Relaxed surfaces of ZrCu2Si2 (I4/mmm)

Miller indices refer to the conventional cell with roughly a = 3.8 Å, c = 9.9 Å. A slab's termination, or an adsorbate's site, needn't be the most stable one. Unless it was free, the lattice is the bulk crystal's, which may come from another functional.

A (112) slab (8 Cu, 8 Si and 4 Zr atoms), relaxed in RPBE:
20
Lattice="5.3588 0 0 0 5.8262 0 0 0 23.1971" pbc="T T F"
Si 0 3.543 7.37
Cu 1.361 1.73 7.99
Cu 3.998 1.73 7.99
Zr 2.679 4.517 8.216
Si 0 5.641 8.329
Si 2.679 2.32 9.851
Cu 1.313 0.416 10.35
Cu 4.046 0.416 10.35
Zr 0 3.402 10.464
Si 2.679 4.375 10.987
Si 0 1.116 12.21
Zr 2.679 2.089 12.733
Cu 1.366 5.075 12.847
Cu 3.993 5.075 12.847
Si 0 3.171 13.346
Si 2.679 5.676 14.868
Zr 0 0.974 14.982
Cu 1.318 3.761 15.207
Cu 4.041 3.761 15.207
Si 2.679 1.948 15.828

A (112) slab with H added as an adsorbate (8 Cu, 1 H, 8 Si and 4 Zr atoms), relaxed in RPBE with the first 11 atoms held:
21
Lattice="5.3588 0 0 0 5.8262 0 0 0 23.1971" pbc="T T F"
Si 0 3.543 6.12
Cu 1.361 1.73 6.74
Cu 3.998 1.73 6.74
Zr 2.679 4.517 6.966
Si 0 5.641 7.079
Si 2.679 2.32 8.601
Cu 1.313 0.416 9.1
Cu 4.046 0.416 9.1
Zr 0 3.402 9.214
Si 2.679 4.375 9.737
Si 0 1.116 10.96
Zr 2.679 2.126 11.506
Cu 1.348 5.063 11.588
Cu 4.01 5.063 11.588
Si 0 3.153 12.088
Si 2.679 5.703 13.537
Zr 0 0.896 13.749
Cu 1.31 3.782 14.016
Cu 4.048 3.782 14.016
Si 2.679 1.926 14.622
H 0 4.696 14.73

A (112) slab with H added as an adsorbate (8 Cu, 1 H, 8 Si and 4 Zr atoms), relaxed in RPBE with the first 11 atoms held:
21
Lattice="5.3588 0 0 0 5.8262 0 0 0 23.1971" pbc="T T F"
Si 0 3.543 6.12
Cu 1.361 1.73 6.74
Cu 3.998 1.73 6.74
Zr 2.679 4.517 6.966
Si 0 5.641 7.079
Si 2.679 2.32 8.601
Cu 1.313 0.416 9.1
Cu 4.046 0.416 9.1
Zr 0 3.402 9.214
Si 2.679 4.375 9.737
Si 0 1.116 10.96
Zr 2.679 2.129 11.531
Cu 1.369 5.092 11.614
Cu 3.99 5.092 11.614
Si 0 3.184 12.007
Si 2.679 5.652 13.608
Zr 0 1.078 13.763
Cu 1.318 3.745 13.97
Cu 4.041 3.745 13.97
Si 2.679 1.891 14.584
H 0 3.085 14.851

A (112) slab with H added as an adsorbate (8 Cu, 1 H, 8 Si and 4 Zr atoms), relaxed in RPBE with the first 11 atoms held:
21
Lattice="5.3588 0 0 0 5.8262 0 0 0 23.1971" pbc="T T F"
Si 0 3.543 6.12
Cu 1.361 1.73 6.74
Cu 3.998 1.73 6.74
Zr 2.679 4.517 6.966
Si 0 5.641 7.079
Si 2.679 2.32 8.601
Cu 1.313 0.416 9.1
Cu 4.046 0.416 9.1
Zr 0 3.402 9.214
Si 2.679 4.375 9.737
Si 0 1.116 10.96
Zr 2.679 2.1 11.464
Cu 1.373 5.075 11.63
Cu 3.986 5.075 11.63
Si 0 3.163 12.097
Zr 0 0.955 13.72
Si 2.679 5.656 13.657
Cu 1.336 3.713 13.959
Cu 4.023 3.713 13.959
Si 2.679 1.925 14.731
H 2.679 1.628 16.215
